Relaxed crystal structures

Lu2SiO4(SO4) (I-4m2), relaxed in r2SCAN:
{"group": "I-4m2", "cell": {"a": 6.854, "c": 5.969}, "sites": [["Lu", "2a", 0, 0, 0], ["Lu", "2c", 0, 0.5, 0.25], ["Si", "2b", 0, 0, 0.5], ["S", "2d", 0, 0.5, 0.75], ["O", "8i", 0.1825, 0, 0.6778], ["O", "8i", 0.3303, 0, 0.0988]]}

Lu2SiO4(O2) (C2/c), relaxed in r2SCAN:
{"group": "C2/c", "cell": {"a": 14.2, "b": 6.728, "c": 10.498, "beta": 119.37}, "sites": [["Lu", "8f", 0.5542, 0.7347, 0.4936], ["Lu", "8f", 0.1567, 0.3854, 0.8572], ["Si", "8f", 0.3249, 0.6034, 0.1982], ["O", "8f", 0.4158, 0.5293, 0.3607], ["O", "8f", 0.3759, 0.793, 0.1541], ["O", "8f", 0.2147, 0.672, 0.1978], ["O", "8f", 0.3045, 0.4334, 0.0741], ["O", "8f", 0.0062, 0.347, 0.8643], ["O", "8f", 0.085, 0.4215, 0.0117]]}

Lu8Si4O19(O2) (P1), relaxed in r2SCAN:
{"group": "P1", "cell": {"a": 7.919, "b": 6.7, "c": 10.256, "alpha": 90.29, "beta": 118.78, "gamma": 64.56}, "sites": [["Lu", "1a", 0.082, 0.21, 0.474], ["Lu", "1a", 0.9287, 0.2747, 0.0361], ["Lu", "1a", 0.9411, 0.7691, 0.5412], ["Lu", "1a", 0.0919, 0.7067, 0.9823], ["Lu", "1a", 0.3073, 0.2124, 0.844], ["Lu", "1a", 0.7283, 0.5091, 0.6608], ["Lu", "1a", 0.7388, 0.7456, 0.1716], ["Lu", "1a", 0.3022, 0.4508, 0.3501], ["Si", "1a", 0.6465, 0.2638, 0.2047], ["Si", "1a", 0.3816, 0.892, 0.3134], ["Si", "1a", 0.3868, 0.7036, 0.8131], ["Si", "1a", 0.6455, 0.0697, 0.7083], ["O", "1a", 0.0269, 0.2016, 0.8504], ["O", "1a", 0.0763, 0.373, -0.0701], ["O", "1a", 0.9831, 0.4206, 0.6101], ["O", "1a", 0.9885, 0.593, 0.1145], ["O", "1a", 0.0507, 0.5665, 0.4047], ["O", "1a", 0.8298, 0.0942, 0.3768], ["O", "1a", 0.1946, 0.9139, 0.1402], ["O", "1a", 0.1958, 0.8812, 0.6441], ["O", "1a", 0.8001, 0.0485, 0.8896], ["O", "1a", 0.7749, 0.3889, 0.1826], ["O", "1a", 0.2596, 0.1436, 0.34], ["O", "1a", 0.2675, 0.573, 0.8411], ["O", "1a", 0.7817, 0.8158, 0.6892], ["O", "1a", 0.4185, 0.4449, 0.1894], ["O", "1a", 0.6128, 0.8365, 0.3316], ["O", "1a", 0.6154, 0.5285, 0.8238], ["O", "1a", 0.4061, 0.1284, 0.6757], ["O", "1a", 0.6035, 0.1146, 0.0797], ["O", "1a", 0.421, 0.6995, 0.4364], ["O", "1a", 0.4466, 0.843, 0.9426], ["O", "1a", 0.613, 0.2557, 0.5847]]}

Lu8Si4O19(O2) (P1), relaxed in PBE0:
{"group": "P1", "cell": {"a": 7.909, "b": 6.724, "c": 10.359, "alpha": 90.15, "beta": 118.49, "gamma": 64.52}, "sites": [["Lu", "1a", 0.082, 0.21, 0.474], ["Lu", "1a", 0.9206, 0.2815, 0.0268], ["Lu", "1a", 0.9307, 0.7728, 0.5311], ["Lu", "1a", 0.0957, 0.7057, 0.9852], ["Lu", "1a", 0.3036, 0.2208, 0.8409], ["Lu", "1a", 0.7219, 0.514, 0.6558], ["Lu", "1a", 0.7313, 0.7447, 0.1647], ["Lu", "1a", 0.2987, 0.4504, 0.3472], ["Si", "1a", 0.6442, 0.2637, 0.1999], ["Si", "1a", 0.3763, 0.8947, 0.3102], ["Si", "1a", 0.38, 0.7081, 0.8086], ["Si", "1a", 0.6407, 0.0717, 0.701], ["O", "1a", 0.0251, 0.2111, 0.8499], ["O", "1a", 0.0522, 0.3976, 0.9112], ["O", "1a", 0.981, 0.4231, 0.6076], ["O", "1a", 0.9872, 0.59, 0.1125], ["O", "1a", 0.0413, 0.5661, 0.3972], ["O", "1a", 0.8284, 0.0973, 0.3703], ["O", "1a", 0.1876, 0.9212, 0.1385], ["O", "1a", 0.1896, 0.8786, 0.6398], ["O", "1a", 0.8019, 0.0437, 0.8801], ["O", "1a", 0.7657, 0.391, 0.1713], ["O", "1a", 0.2614, 0.1413, 0.3427], ["O", "1a", 0.2663, 0.5778, 0.844], ["O", "1a", 0.7623, 0.8263, 0.6695], ["O", "1a", 0.4178, 0.4435, 0.188], ["O", "1a", 0.605, 0.8397, 0.3234], ["O", "1a", 0.6074, 0.5304, 0.8183], ["O", "1a", 0.4031, 0.1324, 0.6748], ["O", "1a", 0.5984, 0.1147, 0.0772], ["O", "1a", 0.4172, 0.699, 0.4298], ["O", "1a", 0.441, 0.8501, 0.9339], ["O", "1a", 0.6052, 0.2634, 0.5811]]}

Lu8Si4O19(O2) (P1), relaxed in r2SCAN:
{"group": "P1", "cell": {"a": 7.802, "b": 6.623, "c": 10.425, "alpha": 88.95, "beta": 118.45, "gamma": 66.11}, "sites": [["Lu", "1a", 0.074, 0.219, 0.467], ["Lu", "1a", 0.9069, 0.3033, 0.0146], ["Lu", "1a", 0.897, 0.7909, 0.5103], ["Lu", "1a", 0.079, 0.7136, 0.9668], ["Lu", "1a", 0.2682, 0.238, 0.8354], ["Lu", "1a", 0.7079, 0.5243, 0.6476], ["Lu", "1a", 0.7051, 0.7594, 0.1556], ["Lu", "1a", 0.2678, 0.4875, 0.3265], ["Si", "1a", 0.6242, 0.2766, 0.1831], ["Si", "1a", 0.3465, 0.9205, 0.3015], ["Si", "1a", 0.3557, 0.7009, 0.7795], ["Si", "1a", 0.6253, 0.0916, 0.682], ["O", "1a", 0.3106, 0.9144, -0.0236], ["O", "1a", 0.4465, 0.8437, 0.9057], ["O", "1a", 0.0136, 0.4111, 0.8836], ["O", "1a", 0.9633, 0.4192, 0.5983], ["O", "1a", 0.9576, 0.6134, 0.0954], ["O", "1a", 0.0136, 0.5824, 0.3833], ["O", "1a", 0.8139, 0.107, 0.3525], ["O", "1a", 0.1488, 0.9371, 0.1375], ["O", "1a", 0.1645, 0.889, 0.6213], ["O", "1a", 0.8172, 0.0732, 0.8499], ["O", "1a", 0.7361, 0.416, 0.1486], ["O", "1a", 0.2394, 0.1705, 0.3308], ["O", "1a", 0.2449, 0.5817, 0.8281], ["O", "1a", 0.7365, 0.8433, 0.6499], ["O", "1a", 0.3981, 0.451, 0.1734], ["O", "1a", 0.5765, 0.8589, 0.3109], ["O", "1a", 0.5833, 0.53, 0.797], ["O", "1a", 0.3962, 0.1473, 0.6732], ["O", "1a", 0.5803, 0.1281, 0.0594], ["O", "1a", 0.3909, 0.7283, 0.4283], ["O", "1a", 0.5813, 0.2829, 0.5541]]}
